Relaxed structures: GaN/In0.125Ga0.875N on In0.125Ga0.875N(0001)

Each layer is strained to the substrate's lattice, and an alloy is one quasirandom cell.

A superlattice of the two layers (Ga45In3N48), relaxed in r2SCAN:
96
Lattice="6.454 0 0 -3.227 5.5893 0 0 0 31.1916" pbc="T T T"
N 3.227 1.862 0.643
N 0 1.847 0.658
N -1.626 4.658 0.67
N 1.626 4.658 0.67
Ga 1.615 0.93 1.282
Ga 4.839 0.93 1.282
Ga 0 3.72 1.259
Ga 3.227 3.719 1.29
N 1.616 0.93 3.235
N 4.838 0.93 3.235
N 0 3.722 3.221
N 3.227 3.72 3.241
Ga 0 1.862 3.849
Ga -1.611 4.653 3.849
Ga 1.611 4.653 3.849
Ga 3.227 1.859 3.859
N 0 1.861 5.804
N 3.227 1.86 5.812
N -1.613 4.655 5.805
N 1.613 4.655 5.805
Ga 1.612 0.928 6.426
Ga 4.842 0.928 6.426
Ga 0 3.723 6.426
Ga 3.227 3.725 6.425
N 1.612 0.929 8.38
N 4.842 0.929 8.38
N 0 3.724 8.381
N 3.227 3.726 8.38
Ga 0 1.863 9.001
Ga 3.227 1.862 8.992
Ga -1.613 4.655 9.001
Ga 1.613 4.655 9.001
N 3.227 1.862 10.943
N 0 1.864 10.957
N -1.612 4.656 10.957
N 1.612 4.656 10.957
Ga 1.618 0.933 11.568
Ga 4.836 0.933 11.568
Ga 0 3.726 11.586
Ga 3.227 3.72 11.57
N 1.621 0.937 13.519
N 4.833 0.937 13.519
N 3.227 3.717 13.52
N 0 3.725 13.554
Ga 0 1.843 14.138
Ga -1.631 4.669 14.141
Ga 1.631 4.669 14.141
Ga 3.227 1.862 14.168
N 0 1.75 16.078
N 3.227 1.862 16.142
N -1.709 4.714 16.08
N 1.709 4.714 16.08
Ga 1.603 0.928 16.765
Ga 4.851 0.927 16.765
In 0 3.725 16.78
Ga 3.227 3.737 16.76
N 1.608 0.933 18.741
N 4.846 0.933 18.741
N 3.227 3.732 18.728
N 0 3.727 18.905
Ga 0 1.85 19.425
Ga 3.227 1.869 19.357
Ga -1.632 4.667 19.405
Ga 1.632 4.667 19.405
N 3.227 1.875 21.314
N 0 1.859 21.391
N -1.629 4.662 21.354
N 1.629 4.662 21.354
Ga 1.637 0.929 21.967
Ga 4.817 0.93 21.967
Ga 3.227 3.721 21.989
Ga 0 3.751 21.963
N 1.72 0.888 23.901
N 4.734 0.888 23.901
N 0 3.844 23.92
N 3.227 3.718 23.956
In 0 1.855 24.597
Ga 3.227 1.857 24.613
Ga -1.621 4.676 24.573
Ga 1.621 4.676 24.573
N -1.71 4.721 26.53
N 1.71 4.721 26.53
N 3.227 1.863 26.604
N 0 1.761 26.711
Ga 3.227 3.741 27.226
Ga 1.62 0.921 27.275
Ga 4.834 0.921 27.275
In 0 3.763 27.29
N 1.622 0.919 29.245
N 4.832 0.919 29.245
N 3.227 3.726 29.214
N 0 3.727 29.409
Ga 0 1.839 29.892
Ga 3.227 1.863 29.87
Ga -1.632 4.66 29.912
Ga 1.632 4.66 29.912
